Relaxed structures: R-3c AlF3(10-11) on I-42d SiO2(101)

4 cells of AlF3(10-11) on 4 of SiO2(101), with [1-210] along [010]; the film is strained by +1.9% and +0.2% in the plane and −0.2% along its normal. The learned potential PET-MAD placed the film on the substrate, for up to three pairs of terminations. DFT then relaxed up to 6 Å on each side of the interface, with the rest of the substrate held and the rest of the film rigid, and the same atoms of each slab alone.

The interface (40 Al, 120 F, 80 O and 40 Si atoms), relaxed in r2SCAN+rVV10:
280
Lattice="-9.7713 0 0 -4.8856 -8.7825 0 0 0 56" pbc="T T F"
O -11.681 -6.268 7.478
O -6.796 -6.268 7.478
Si -12.254 -6.561 8.87
Si -7.369 -6.561 8.87
O -13.494 -7.641 9.048
O -8.608 -7.641 9.048
O -11.11 -3.245 9.079
O -6.225 -3.245 9.079
Si -10.04 -2.191 9.533
Si -5.154 -2.191 9.533
O -5.521 -0.689 9.568
O -0.635 -0.689 9.568
O -8.03 -5.207 9.655
O -3.144 -5.207 9.655
O -8.594 -2.635 9.905
O -3.708 -2.635 9.905
Si -9.822 -7.939 10.027
Si -4.936 -7.939 10.027
O -11.121 -7.025 10.016
O -6.236 -7.025 10.016
Si -7.444 -3.815 10.045
Si -2.558 -3.815 10.045
O -14.155 -8.125 11.538
O -9.269 -8.125 11.538
O -11.702 -3.647 11.525
O -6.816 -3.647 11.525
Si -9.771 -8.154 13.072
Si -4.886 -8.154 13.072
O -8.55 -4.814 13.141
O -3.664 -4.814 13.141
Si -7.329 -3.762 13.072
Si -2.443 -3.762 13.072
O -6.107 -0.422 13.141
O -1.221 -0.422 13.141
O -10.299 -6.716 13.579
O -5.413 -6.716 13.579
O -7.856 -2.325 13.579
O -2.97 -2.325 13.579
O -13.435 -8.618 14.017
O -8.55 -8.618 14.017
O -10.993 -4.227 14.017
O -6.107 -4.227 14.017
Si -9.771 -5.279 14.087
Si -4.886 -5.279 14.087
Si -7.329 -0.887 14.087
Si -2.443 -0.887 14.087
O -9.244 -5.357 15.609
O -4.359 -5.357 15.609
O -6.801 -0.966 15.609
O -1.916 -0.966 15.609
Si -9.771 -5.436 17.132
Si -4.886 -5.436 17.132
Si -7.328 -1.044 17.132
Si -2.443 -1.044 17.132
O -10.993 -6.487 17.201
O -6.107 -6.487 17.201
O -8.55 -2.096 17.201
O -3.664 -2.096 17.201
O -12.741 -8.389 17.639
O -7.856 -8.389 17.639
O -10.299 -3.998 17.639
O -5.413 -3.998 17.639
Si -12.214 -6.952 18.147
Si -7.329 -6.952 18.147
O -8.55 -5.901 18.077
O -3.664 -5.901 18.077
Si -9.771 -2.561 18.147
Si -4.886 -2.561 18.147
O -6.107 -1.509 18.077
O -1.221 -1.509 18.077
O -11.687 -7.03 19.669
O -6.801 -7.03 19.669
O -9.244 -2.639 19.669
O -4.359 -2.639 19.669
Si -12.214 -7.109 21.192
Si -7.329 -7.109 21.192
Si -9.771 -2.718 21.192
Si -4.886 -2.718 21.192
O -13.435 -8.16 21.261
O -8.55 -8.16 21.261
O -10.993 -3.769 21.261
O -6.107 -3.769 21.261
O -12.741 -5.672 21.699
O -7.856 -5.672 21.699
O -10.298 -1.28 21.699
O -5.413 -1.28 21.699
O -10.992 -7.577 22.14
O -6.112 -7.578 22.138
O -8.55 -3.18 22.136
O -3.659 -3.179 22.139
Si -9.771 -8.628 22.218
Si -4.887 -8.622 22.197
Si -7.327 -4.232 22.2
Si -2.44 -4.239 22.215
O -14.12 -8.674 23.712
O -11.676 -4.35 23.731
O -6.744 -4.276 23.694
O -9.278 -8.739 23.756
O -8.477 -5.483 25.216
Si -7.249 -4.448 25.214
Si -14.539 -8.755 25.26
Si -12.112 -4.547 25.277
Si -4.738 -0.03 25.332
O -3.577 -5.559 25.373
O -0.972 -1.184 25.395
O -5.868 -1.164 25.592
O -2.83 -3.078 25.822
O -7.777 -2.998 25.763
O -10.098 -7.41 25.917
O -5.349 -7.395 25.852
O -6.018 -4.879 26.127
Si -2.295 -1.633 26.135
O -3.403 -0.525 26.107
O -8.367 -0.449 26.094
O -10.841 -4.93 26.169
Si -7.262 -1.569 26.241
Si -9.573 -5.926 26.346
Si -4.81 -5.934 26.396
O -8.925 -5.831 27.782
F -1.655 -1.839 27.756
O -4.434 -5.855 27.906
F -7.1 -1.727 27.869
F -4.724 -2.119 28.334
F -12.493 -7.852 28.367
F -7.832 -8.136 28.451
F -11.772 -5.375 29.022
Al -8.518 -6.767 29.183
Al -13.115 -6.466 29.159
Al -6.003 -2.155 29.39
Al -1.441 -2.203 29.45
F -7.347 -3.221 29.77
F -9.949 -7.498 29.882
F -4.904 -7.513 29.866
F -2.789 -3.071 29.87
F -9.805 -2.881 30.091
F -8.809 -5.223 30.215
F -6.488 -0.733 30.222
F -1.541 -0.721 30.215
F -4.149 -5.16 30.382
F -7.343 -7.064 30.576
F -12.381 -7.157 30.794
F -5.106 -2.818 30.764
Al -8.402 -3.807 31.148
Al -10.953 -8.046 31.244
Al -5.933 -7.977 31.183
Al -3.665 -3.789 31.314
F -4.603 -0.196 31.84
F -11.909 -4.555 31.858
F -6.978 -4.581 31.871
F -9.484 -0.216 31.863
F -8.1 -2.28 32.058
F -3.109 -2.267 32.19
F -10.403 -6.658 32.257
F -5.506 -6.639 32.269
F -7.025 -8.706 32.506
F -9.514 -4.289 32.468
F -6.999 -0.019 32.6
F -4.557 -4.311 32.736
Al -10.908 -5.227 33.196
Al -6.015 -5.234 33.238
Al -8.467 -0.847 33.191
Al -3.566 -0.819 33.179
F -12.346 -6.119 33.814
F -7.473 -6.116 33.81
F -9.891 -1.755 33.811
F -5.007 -1.724 33.821
F -13.812 -8.182 34.188
F -8.926 -8.182 34.188
F -11.369 -3.79 34.188
F -6.483 -3.79 34.188
F -9.901 -5.855 34.568
F -5.016 -5.855 34.568
F -7.458 -1.463 34.568
F -2.573 -1.463 34.568
Al -13.343 -6.757 35.173
Al -8.457 -6.757 35.173
Al -10.9 -2.366 35.173
Al -6.014 -2.366 35.173
F -11.898 -7.657 35.781
F -7.012 -7.657 35.781
F -9.455 -3.266 35.781
F -4.569 -3.266 35.781
F -7.989 -5.332 36.157
F -3.103 -5.332 36.157
F -5.546 -0.941 36.157
F -0.66 -0.941 36.157
F -9.454 -7.397 36.531
F -4.568 -7.397 36.531
F -7.011 -3.006 36.531
F -2.125 -3.006 36.531
Al -10.899 -8.296 37.14
Al -6.014 -8.296 37.14
Al -8.457 -3.905 37.14
Al -3.571 -3.905 37.14
F -9.903 -4.805 37.746
F -5.017 -4.805 37.746
F -7.46 -0.413 37.746
F -2.574 -0.413 37.746
F -11.369 -6.868 38.12
F -6.483 -6.868 38.12
F -8.926 -2.477 38.12
F -4.04 -2.477 38.12
F -7.458 -4.541 38.501
F -2.573 -4.541 38.501
F -5.015 -0.15 38.501
F -0.13 -0.15 38.501
Al -10.9 -5.444 39.106
Al -6.014 -5.444 39.106
Al -8.457 -1.053 39.106
Al -3.572 -1.053 39.106
F -9.455 -6.344 39.714
F -4.569 -6.344 39.714
F -7.012 -1.953 39.714
F -2.127 -1.953 39.714
F -12.874 -8.41 40.09
F -7.989 -8.41 40.09
F -10.432 -4.019 40.09
F -5.546 -4.019 40.09
F -11.896 -6.084 40.464
F -7.011 -6.084 40.464
F -9.454 -1.692 40.464
F -4.568 -1.692 40.464
Al -13.342 -6.983 41.073
Al -8.457 -6.983 41.073
Al -10.899 -2.592 41.073
Al -6.014 -2.592 41.073
F -9.903 -7.883 41.679
F -5.017 -7.883 41.679
F -7.46 -3.491 41.679
F -2.574 -3.491 41.679
F -8.926 -5.555 42.053
F -4.04 -5.555 42.053
F -6.483 -1.164 42.053
F -1.598 -1.164 42.053
F -12.344 -7.619 42.434
F -7.458 -7.619 42.434
F -9.901 -3.228 42.434
F -5.016 -3.228 42.434
Al -10.915 -8.514 43.034
Al -6 -8.519 43.049
Al -8.443 -4.128 43.049
Al -3.587 -4.123 43.034
F -11.88 -5.003 43.566
F -4.552 -0.612 43.566
F -7.048 -5.021 43.812
F -9.491 -0.63 43.812
F -5.591 -7.077 44.022
F -8.034 -2.686 44.022
F -10.418 -7.086 44.058
F -3.089 -2.695 44.058
F -9.498 -4.726 44.387
F -4.571 -4.75 44.403
F -7.014 -0.359 44.403
F -2.17 -0.335 44.387
Al -10.943 -5.615 44.94
Al -3.614 -1.224 44.94
Al -5.93 -5.709 45.137
Al -8.373 -1.318 45.137
F -12.385 -6.423 45.536
F -5.056 -2.031 45.536
F -9.034 -8.577 45.926
F -7.415 -6.591 45.857
F -11.477 -4.186 45.926
F -9.858 -2.2 45.857
F -13.706 -8.755 46.227
F -6.378 -4.364 46.227
F -4.885 -6.467 46.335
F -7.328 -2.076 46.335
F -9.909 -6.015 46.404
F -2.581 -1.624 46.404
Al -8.732 -7.175 46.858
Al -11.175 -2.784 46.858
Al -13.02 -7.289 46.993
Al -5.691 -2.898 46.993
F -11.437 -7.934 47.193
F -4.109 -3.542 47.193
F -8.269 -7.415 48.393
F -10.712 -3.024 48.393
F -13.426 -6.762 48.498
F -6.098 -2.371 48.498

The strained slab of R-3c AlF3(10-11) alone (40 Al and 120 F atoms), relaxed in r2SCAN+rVV10:
160
Lattice="-9.7713 0 0 -4.8856 -8.7825 0 0 0 34.56" pbc="T T F"
F -13.268 -7.193 7.023
F -8.106 -6.681 6.964
F -10.558 -2.228 6.972
F -5.899 -2.918 7.066
F -11.687 -5.474 8.238
F -4.382 -1.081 8.207
Al -8.594 -6.614 8.499
Al -13.093 -6.413 8.458
Al -1.277 -2.215 8.508
Al -5.765 -2.046 8.455
F -9.991 -7.442 9
F -4.95 -7.348 9.031
F -2.677 -3.041 9.004
F -7.397 -2.946 9.039
F -8.816 -5.058 9.2
F -1.5 -0.66 9.21
F -4.136 -5.074 9.337
F -6.574 -0.687 9.32
F -7.428 -7.202 9.632
F -9.879 -2.814 9.635
F -12.399 -7.258 9.868
F -5.078 -2.852 9.888
Al -5.933 -8.042 10.296
Al -8.379 -3.655 10.295
Al -10.944 -8.128 10.385
Al -3.619 -3.728 10.395
F -11.927 -4.595 10.974
F -7.008 -4.608 10.966
F -9.454 -0.219 10.97
F -4.593 -0.202 10.975
F -10.436 -6.675 11.345
F -5.577 -6.669 11.378
F -8.028 -2.281 11.376
F -3.093 -2.281 11.354
F -7.02 -8.737 11.607
F -9.468 -4.351 11.599
F -11.884 -8.765 11.763
F -4.552 -4.375 11.771
Al -10.891 -5.224 12.316
Al -6.02 -5.229 12.347
Al -8.463 -0.839 12.346
Al -3.559 -0.831 12.317
F -12.335 -6.117 12.943
F -7.468 -6.112 12.947
F -9.913 -1.721 12.946
F -5.003 -1.73 12.942
F -13.806 -8.18 13.316
F -8.921 -8.18 13.316
F -11.363 -3.789 13.316
F -6.478 -3.789 13.316
F -9.896 -5.853 13.697
F -5.01 -5.853 13.697
F -7.453 -1.462 13.697
F -2.567 -1.462 13.697
Al -13.337 -6.755 14.302
Al -8.452 -6.755 14.302
Al -10.895 -2.364 14.302
Al -6.009 -2.364 14.302
F -11.892 -7.655 14.91
F -7.007 -7.655 14.91
F -9.45 -3.264 14.91
F -4.564 -3.264 14.91
F -7.983 -5.331 15.286
F -3.098 -5.331 15.286
F -5.54 -0.939 15.286
F -0.655 -0.939 15.286
F -9.448 -7.395 15.66
F -4.562 -7.395 15.66
F -7.005 -3.004 15.66
F -2.119 -3.004 15.66
Al -10.894 -8.294 16.269
Al -6.008 -8.294 16.269
Al -8.451 -3.903 16.269
Al -3.565 -3.903 16.269
F -9.897 -4.803 16.875
F -5.012 -4.803 16.875
F -7.454 -0.412 16.875
F -2.569 -0.412 16.875
F -11.363 -6.867 17.249
F -6.478 -6.867 17.249
F -8.921 -2.475 17.249
F -4.035 -2.475 17.249
F -7.453 -4.54 17.63
F -2.567 -4.54 17.63
F -5.01 -0.148 17.63
F -0.124 -0.148 17.63
Al -10.895 -5.442 18.235
Al -6.009 -5.442 18.235
Al -8.452 -1.051 18.235
Al -3.566 -1.051 18.235
F -9.45 -6.342 18.843
F -4.564 -6.342 18.843
F -7.007 -1.951 18.843
F -2.121 -1.951 18.843
F -12.869 -8.409 19.219
F -7.983 -8.409 19.219
F -10.426 -4.017 19.219
F -5.54 -4.017 19.219
F -11.891 -6.082 19.593
F -7.005 -6.082 19.593
F -9.448 -1.691 19.593
F -4.562 -1.691 19.593
Al -13.336 -6.981 20.201
Al -8.451 -6.981 20.201
Al -10.894 -2.59 20.201
Al -6.008 -2.59 20.201
F -9.897 -7.881 20.807
F -5.012 -7.881 20.807
F -7.454 -3.49 20.807
F -2.569 -3.49 20.807
F -8.921 -5.553 21.182
F -4.035 -5.553 21.182
F -6.478 -1.162 21.182
F -1.592 -1.162 21.182
F -12.338 -7.618 21.563
F -7.453 -7.618 21.563
F -9.895 -3.226 21.563
F -5.01 -3.226 21.563
Al -10.91 -8.512 22.163
Al -5.994 -8.517 22.178
Al -8.437 -4.126 22.178
Al -3.581 -4.121 22.163
F -11.875 -5.001 22.695
F -4.546 -0.61 22.695
F -7.043 -5.02 22.941
F -9.486 -0.628 22.941
F -10.412 -7.084 23.187
F -5.586 -7.075 23.151
F -8.028 -2.684 23.151
F -3.083 -2.693 23.187
F -9.493 -4.724 23.516
F -4.566 -4.748 23.532
F -7.008 -0.357 23.532
F -2.164 -0.333 23.516
Al -10.937 -5.613 24.069
Al -3.609 -1.222 24.069
Al -5.924 -5.708 24.266
Al -8.367 -1.316 24.266
F -12.379 -6.421 24.665
F -5.051 -2.03 24.665
F -7.409 -6.589 24.986
F -9.852 -2.198 24.986
F -9.028 -8.575 25.055
F -11.471 -4.184 25.055
F -13.701 -8.753 25.356
F -6.372 -4.362 25.356
F -4.88 -6.465 25.464
F -9.904 -6.013 25.533
F -7.323 -2.074 25.464
F -2.575 -1.622 25.533
Al -8.727 -7.174 25.986
Al -11.169 -2.783 25.986
Al -13.014 -7.288 26.122
Al -5.686 -2.897 26.122
F -11.432 -7.932 26.322
F -4.103 -3.541 26.322
F -8.264 -7.414 27.522
F -10.707 -3.022 27.522
F -13.42 -6.76 27.627
F -6.092 -2.369 27.627

The interface (40 Al, 120 F, 80 O and 40 Si atoms), relaxed in r2SCAN+rVV10:
280
Lattice="-9.7713 0 0 -4.8856 -8.7825 0 0 0 56" pbc="T T F"
O -11.186 -6.912 6.938
O -6.301 -6.912 6.938
O -13.116 -8.431 8.245
O -8.231 -8.431 8.245
Si -11.742 -7.487 8.229
Si -6.856 -7.487 8.229
O -10.787 -8.549 9.115
O -5.902 -8.549 9.115
Si -9.269 -0.113 9.311
Si -4.384 -0.113 9.311
O -12.073 -6.427 9.493
O -7.187 -6.427 9.493
O -9.212 -1.653 9.827
O -4.326 -1.653 9.827
O -13.737 -7.892 10.919
O -8.851 -7.892 10.919
Si -12.432 -6.692 10.997
Si -7.546 -6.692 10.997
O -11.154 -3.329 11.005
O -6.268 -3.329 11.005
Si -9.93 -2.277 11.157
Si -5.045 -2.277 11.157
O -7.988 -5.331 11.725
O -3.102 -5.331 11.725
O -11.267 -7.281 11.949
O -6.382 -7.281 11.949
O -5.635 -0.977 11.94
O -0.749 -0.977 11.94
Si -7.426 -3.828 12.043
Si -2.541 -3.828 12.043
O -8.729 -2.899 12.016
O -3.843 -2.899 12.016
Si -10.017 -8.254 12.129
Si -5.131 -8.254 12.129
O -14.13 -8.075 13.524
O -9.244 -8.075 13.524
O -11.687 -3.684 13.524
O -6.801 -3.684 13.524
Si -9.771 -8.154 15.047
Si -4.886 -8.154 15.047
Si -7.329 -3.762 15.047
Si -2.443 -3.762 15.047
O -8.55 -4.814 15.116
O -3.664 -4.814 15.116
O -6.107 -0.422 15.116
O -1.221 -0.422 15.116
O -10.299 -6.716 15.554
O -5.413 -6.716 15.554
O -7.856 -2.325 15.554
O -2.97 -2.325 15.554
O -13.435 -8.618 15.992
O -8.55 -8.618 15.992
O -10.993 -4.227 15.992
O -6.107 -4.227 15.992
Si -9.771 -5.279 16.062
Si -4.886 -5.279 16.062
Si -7.329 -0.887 16.062
Si -2.443 -0.887 16.062
O -9.244 -5.357 17.584
O -4.359 -5.357 17.584
O -6.801 -0.966 17.584
O -1.916 -0.966 17.584
Si -9.771 -5.436 19.106
Si -4.886 -5.436 19.106
Si -7.328 -1.044 19.106
Si -2.443 -1.044 19.106
O -10.993 -6.487 19.176
O -6.107 -6.487 19.176
O -8.55 -2.096 19.176
O -3.664 -2.096 19.176
O -12.741 -8.389 19.614
O -7.856 -8.389 19.614
O -10.299 -3.998 19.614
O -5.413 -3.998 19.614
Si -12.214 -6.952 20.121
Si -7.329 -6.952 20.121
O -8.55 -5.901 20.052
O -3.664 -5.901 20.052
Si -9.771 -2.561 20.121
Si -4.886 -2.561 20.121
O -6.107 -1.509 20.052
O -1.221 -1.509 20.052
O -11.687 -7.03 21.644
O -6.801 -7.03 21.644
O -9.244 -2.639 21.644
O -4.359 -2.639 21.644
Si -12.28 -7.094 23.134
Si -7.4 -7.121 23.133
O -8.675 -8.102 23.173
O -13.581 -8.038 23.177
Si -9.623 -2.692 23.217
Si -4.759 -2.733 23.209
O -5.88 -3.883 23.416
O -10.78 -3.808 23.369
O -12.697 -5.61 23.619
O -7.852 -5.645 23.618
O -10.155 -1.293 23.819
O -5.348 -1.335 23.75
O -11.119 -7.663 24.082
O -6.252 -7.654 24.12
O -8.318 -3.114 24.075
O -3.445 -3.094 24.075
Si -9.829 -8.62 24.189
Si -4.915 -8.556 24.243
Si -7.223 -4.28 24.208
Si -12.087 -4.234 24.199
O -9.321 -8.554 25.717
O -14.151 -8.394 25.749
O -11.642 -4.479 25.742
O -6.86 -4.549 25.781
O -11.072 -6.916 26.83
O -8.639 -6.245 26.764
O -3.723 -6.043 26.798
Si -7.152 -5.726 26.816
Si -11.969 -5.613 26.822
Si -9.594 -7.575 26.985
O -6.091 -6.849 27.024
Si -4.557 -7.446 27.071
F -11.589 -4.844 28.238
F -7.183 -4.836 28.314
O -9.4 -8.226 28.385
O -13.936 -8.127 28.417
F -5.545 -1.806 28.834
F -10.525 -1.579 28.822
F -3.975 -4.291 29.196
F -6.543 -7.948 29.617
Al -4.863 -0.529 29.694
Al -0.252 -0.198 29.683
Al -7.108 -4.827 30.049
Al -12.344 -4.683 29.994
F -10.933 -5.717 30.367
F -3.436 -1.274 30.395
F -8.46 -1.195 30.368
F -5.73 -5.651 30.453
F -7.01 -3.266 30.628
F -1.948 -3.273 30.745
F -9.479 -7.791 30.813
F -8.473 -5.477 30.796
F -4.366 -7.722 30.948
F -6.023 -0.896 31.081
F -1.004 -0.939 31.3
F -3.387 -5.424 31.368
Al -9.895 -6.369 31.731
Al -7.462 -1.758 31.683
Al -2.432 -1.817 31.764
Al -4.855 -6.364 31.893
F -11.326 -7.155 32.42
F -6.394 -7.122 32.403
F -8.796 -2.784 32.375
F -3.887 -2.772 32.37
F -10.21 -4.849 32.659
F -5.4 -4.845 32.754
F -7.868 -0.434 32.804
F -2.985 -0.443 32.79
F -6.359 -2.515 32.998
F -8.803 -6.866 33.067
F -1.498 -2.56 33.136
F -3.977 -6.894 33.315
Al -7.385 -7.797 33.744
Al -9.814 -3.408 33.73
Al -4.936 -3.385 33.716
Al -12.271 -7.808 33.787
F -10.813 -8.692 34.356
F -5.942 -8.687 34.364
F -8.383 -4.309 34.352
F -3.499 -4.295 34.358
F -11.799 -6.361 34.732
F -6.913 -6.361 34.732
F -9.356 -1.969 34.732
F -4.47 -1.969 34.732
F -13.266 -8.425 35.113
F -8.381 -8.425 35.113
F -10.824 -4.034 35.113
F -5.938 -4.034 35.113
Al -12.267 -4.936 35.717
Al -7.382 -4.936 35.717
Al -9.824 -0.545 35.717
Al -4.939 -0.545 35.717
F -8.827 -5.836 36.325
F -3.941 -5.836 36.325
F -6.384 -1.445 36.325
F -1.498 -1.445 36.325
F -10.293 -7.903 36.702
F -5.407 -7.903 36.702
F -7.85 -3.511 36.702
F -2.965 -3.511 36.702
F -11.271 -5.576 37.076
F -6.386 -5.576 37.076
F -8.828 -1.185 37.076
F -3.943 -1.185 37.076
Al -9.825 -6.475 37.684
Al -4.94 -6.475 37.684
Al -7.383 -2.084 37.684
Al -2.497 -2.084 37.684
F -13.265 -7.375 38.29
F -8.379 -7.375 38.29
F -10.822 -2.984 38.29
F -5.936 -2.984 38.29
F -9.356 -5.047 38.665
F -4.47 -5.047 38.665
F -6.913 -0.656 38.665
F -2.027 -0.656 38.665
F -10.824 -7.112 39.045
F -5.938 -7.112 39.045
F -8.381 -2.72 39.045
F -3.495 -2.72 39.045
Al -12.267 -8.014 39.65
Al -7.382 -8.014 39.65
Al -9.825 -3.623 39.65
Al -4.939 -3.623 39.65
F -11.27 -4.523 40.258
F -6.384 -4.523 40.258
F -8.827 -0.132 40.258
F -3.941 -0.132 40.258
F -12.736 -6.589 40.635
F -7.85 -6.589 40.635
F -10.293 -2.198 40.635
F -5.407 -2.198 40.635
F -11.271 -8.654 41.008
F -6.386 -8.654 41.008
F -8.828 -4.263 41.008
F -3.943 -4.263 41.008
Al -12.268 -5.162 41.617
Al -7.382 -5.162 41.617
Al -9.825 -0.771 41.617
Al -4.94 -0.771 41.617
F -10.822 -6.062 42.223
F -5.936 -6.062 42.223
F -8.379 -1.67 42.223
F -3.493 -1.67 42.223
F -14.241 -8.125 42.597
F -9.356 -8.125 42.597
F -11.799 -3.734 42.597
F -6.913 -3.734 42.597
F -8.381 -5.798 42.978
F -3.495 -5.798 42.978
F -5.938 -1.407 42.978
F -1.052 -1.407 42.978
Al -9.839 -6.698 43.594
Al -4.924 -6.693 43.579
Al -7.396 -2.307 43.594
Al -2.481 -2.302 43.579
F -6.402 -7.573 44.11
F -3.959 -3.182 44.11
F -11.233 -7.592 44.356
F -8.791 -3.2 44.356
F -10.248 -5.256 44.567
F -5.422 -5.265 44.603
F -7.805 -0.865 44.567
F -2.979 -0.874 44.603
F -13.711 -7.32 44.948
F -8.783 -7.296 44.931
F -11.268 -2.929 44.948
F -6.34 -2.905 44.931
Al -7.339 -8.185 45.484
Al -4.896 -3.794 45.484
Al -12.352 -8.28 45.682
Al -9.909 -3.889 45.682
F -3.454 -4.602 46.08
F -1.011 -0.211 46.08
F -8.424 -4.77 46.402
F -5.981 -0.379 46.402
F -6.805 -6.756 46.47
F -4.362 -2.365 46.47
F -11.904 -6.934 46.772
F -9.461 -2.543 46.772
F -8.373 -8.585 46.949
F -10.954 -4.646 46.879
F -5.93 -4.194 46.949
F -8.511 -0.255 46.879
Al -7.107 -5.354 47.402
Al -4.664 -0.963 47.402
Al -12.59 -5.468 47.538
Al -10.148 -1.077 47.538
F -4.402 -6.112 47.738
F -1.959 -1.721 47.738
F -7.57 -5.594 48.937
F -5.127 -1.203 48.937
F -12.184 -4.941 49.043
F -9.742 -0.55 49.043
